Relaxed structures from a DFT study of Al substituting for Rh at the Σ3 (112)[1-10] symmetric tilt grain boundary in CsCl-type RhAl

They can include metastable forms and reference structures, such as a clean host or a free molecule. Learned potentials proposed many of the starting structures, and made any amorphous part.

A slab (96 Al and 96 Rh atoms), relaxed in r2SCAN with the first 24 atoms held:
192
Lattice="8.4246 5.159 0 -8.4246 5.159 0 0 0 41.01" pbc="T T F"
Rh -4.213 4.344 18.525
Rh 0 4.344 18.525
Rh 4.213 4.344 18.525
Rh 0 9.503 18.525
Al 0 1.785 18.557
Al -4.212 6.944 18.557
Al 0 6.944 18.557
Al 4.212 6.944 18.557
Rh -2.107 2.648 19.896
Rh 2.106 2.648 19.896
Al -6.319 5.22 19.896
Al -2.106 5.22 19.896
Al 2.106 5.22 19.896
Al 6.318 5.22 19.896
Rh -2.106 7.807 19.896
Rh 2.106 7.807 19.896
Al 0 1.784 21.236
Al -4.212 6.943 21.236
Al 0 6.943 21.236
Al 4.212 6.943 21.236
Rh -4.213 4.344 21.27
Rh 0 4.344 21.27
Rh 4.213 4.344 21.27
Rh 0 9.503 21.27
Al 0.001 3.413 6.514
Al -0.017 8.572 6.515
Rh -0.028 0.826 6.604
Al 4.206 3.457 6.59
Al -4.219 3.621 6.56
Rh 0.015 5.984 6.604
Rh -4.219 6.072 6.588
Al 2.083 1.667 7.531
Al -2.095 6.826 7.531
Al -2.129 1.642 7.557
Rh -6.325 4.206 7.643
Rh -2.114 4.206 7.644
Al 2.115 6.801 7.558
Rh 2.12 4.237 7.677
Rh 6.291 4.238 7.678
Al 4.205 5.175 8.763
Rh 4.205 7.692 8.848
Rh -0.01 2.563 8.926
Al -0.009 5.147 8.867
Al -4.22 5.172 8.867
Rh -4.22 7.732 8.938
Rh -0.004 7.722 8.927
Al -0.005 10.306 8.868
Al -2.121 3.434 10.037
Al 2.108 8.594 10.037
Al 2.1 3.434 10.052
Rh -6.326 6.016 10.098
Rh -2.111 6.016 10.097
Rh 2.114 6.015 10.097
Rh 6.297 6.016 10.096
Al -2.114 8.593 10.053
Al -0.013 1.717 11.296
Rh -4.218 4.3 11.304
Rh -0.003 4.3 11.305
Rh 4.206 4.302 11.303
Al -4.218 6.879 11.306
Al 0.001 6.876 11.297
Al 4.206 6.882 11.28
Rh -0.009 9.46 11.306
Rh -2.114 2.598 12.515
Rh 2.099 2.594 12.522
Al -6.324 5.17 12.502
Al -2.11 5.17 12.502
Al 2.104 5.17 12.502
Al 6.31 5.17 12.502
Rh -2.109 7.753 12.523
Rh 2.104 7.757 12.515
Rh -0.006 0.873 13.722
Al -4.216 3.461 13.721
Al -0.005 3.459 13.721
Al 4.209 3.463 13.717
Rh -4.216 6.034 13.727
Rh -0.002 6.032 13.722
Rh 4.208 6.035 13.719
Al -0.003 8.618 13.721
Al -2.11 1.742 14.947
Al 2.103 1.742 14.95
Rh -6.322 4.327 14.944
Rh -2.109 4.327 14.944
Rh 2.104 4.327 14.944
Rh 6.315 4.328 14.944
Al -2.109 6.901 14.949
Al 2.104 6.9 14.947
Rh -4.214 2.606 16.123
Rh -0.003 2.606 16.123
Rh 4.21 2.607 16.124
Rh -0.002 7.765 16.123
Al -0.003 0.032 16.169
Al -4.215 5.192 16.171
Al -0.002 5.191 16.169
Al 4.21 5.192 16.168
Al -2.107 3.475 17.414
Al 2.106 3.476 17.413
Rh -6.32 6.069 17.387
Rh -2.107 6.068 17.387
Rh 2.105 6.069 17.387
Rh 6.317 6.069 17.387
Al -2.107 8.635 17.413
Al 2.105 8.634 17.413
Al -2.107 3.474 22.377
Al 2.105 3.474 22.377
Rh -6.32 6.068 22.406
Rh -2.107 6.068 22.406
Rh 2.105 6.068 22.406
Rh 6.317 6.068 22.406
Al -2.107 8.633 22.377
Al 2.105 8.633 22.377
Al -0.002 0.032 23.625
Al -4.215 5.19 23.624
Al -0.002 5.191 23.625
Al 4.21 5.191 23.625
Rh -4.214 2.606 23.671
Rh -0.002 2.606 23.671
Rh 4.21 2.605 23.673
Rh -0.002 7.765 23.671
Al -2.109 1.739 24.84
Al 2.102 1.739 24.841
Rh -6.322 4.324 24.85
Rh -2.109 4.324 24.85
Al -2.109 6.898 24.841
Al 2.103 6.898 24.84
Rh 2.103 4.323 24.851
Rh 6.315 4.323 24.851
Rh -0.004 0.876 26.071
Al -4.217 3.459 26.074
Al -0.004 3.461 26.075
Al 4.208 3.46 26.074
Rh -4.217 6.031 26.073
Rh -0.005 6.035 26.071
Rh 4.208 6.035 26.07
Al -0.004 8.62 26.075
Rh -2.112 2.592 27.277
Rh 2.1 2.591 27.281
Al -6.325 5.17 27.283
Al -2.111 5.17 27.283
Al 2.1 5.171 27.282
Al 6.313 5.171 27.281
Rh -2.111 7.75 27.281
Rh 2.101 7.751 27.278
Al -0.006 1.727 28.511
Rh -4.219 4.307 28.496
Rh -0.008 4.313 28.491
Rh 4.206 4.312 28.487
Al -4.219 6.88 28.498
Al -0.007 6.886 28.511
Al 4.206 6.884 28.509
Rh -0.005 9.472 28.491
Al -2.113 3.434 29.715
Al 2.094 3.437 29.716
Rh -6.325 6.016 29.705
Rh -2.114 6.016 29.704
Rh 2.097 6.016 29.697
Rh 6.314 6.016 29.697
Al -2.108 8.596 29.716
Al 2.099 8.592 29.716
Rh -0.012 2.576 30.91
Rh 4.204 2.575 30.892
Rh -0.004 7.734 30.91
Rh 4.205 7.733 30.911
Al -4.22 5.148 30.968
Al -0.011 5.159 30.974
Al 4.205 5.158 30.962
Al 8.419 5.158 30.974
Rh -6.333 4.282 32.094
Rh -2.108 4.281 32.093
Rh 2.081 4.285 32.096
Rh 6.327 4.285 32.096
Al -2.111 1.706 32.159
Al 2.09 1.705 32.162
Al -2.106 6.864 32.161
Al 2.096 6.865 32.159
Al 4.204 3.357 33.318
Rh -4.219 5.917 33.346
Rh 4.206 5.996 33.313
Rh -0.011 0.786 33.372
Rh -0.003 5.946 33.373
Al -4.22 3.387 33.463
Al 0.023 3.378 33.497
Al -0.037 8.537 33.497
Rh -2.104 2.579 34.428
Rh 2.091 7.738 34.428
Rh 2.146 2.519 34.455
Al -6.339 5.138 34.497
Al -2.101 5.139 34.497
Al 2.121 5.155 34.55
Rh -2.161 7.68 34.453
Al 6.291 5.156 34.552
Rh 4.208 4.261 35.489
